Relaxed crystal structures

CaMnAsF (P4/nmm), relaxed in r2SCAN:
{"group": "P4/nmm", "origin": 2, "cell": {"a": 3.997, "c": 8.726}, "sites": [["Ca", "2c", 0.25, 0.25, 0.3572], ["Mn", "2a", 0.75, 0.25, 0], ["As", "2c", 0.25, 0.25, 0.8225], ["F", "2b", 0.75, 0.25, 0.5]]}

LaMnSiF (P4/nmm), relaxed in r2SCAN:
{"group": "P4/nmm", "origin": 2, "cell": {"a": 4.049, "c": 8.913}, "sites": [["La", "2c", 0.25, 0.25, 0.3216], ["Mn", "2a", 0.75, 0.25, 0], ["Si", "2c", 0.25, 0.25, 0.834], ["F", "2b", 0.75, 0.25, 0.5]]}

AcMnSiF (P4/nmm), relaxed in r2SCAN:
{"group": "P4/nmm", "origin": 2, "cell": {"a": 4.167, "c": 9.092}, "sites": [["Ac", "2c", 0.25, 0.25, 0.3183], ["Mn", "2a", 0.75, 0.25, 0], ["Si", "2c", 0.25, 0.25, 0.8413], ["F", "2b", 0.75, 0.25, 0.5]]}

ZrMnAs2 (I-42d), relaxed in r2SCAN:
{"group": "I-42d", "cell": {"a": 5.94, "c": 11.917}, "sites": [["Mn", "4a", 0, 0, 0], ["Zr", "4b", 0, 0, 0.5], ["As", "8d", 0.2413, 0.25, 0.125]]}
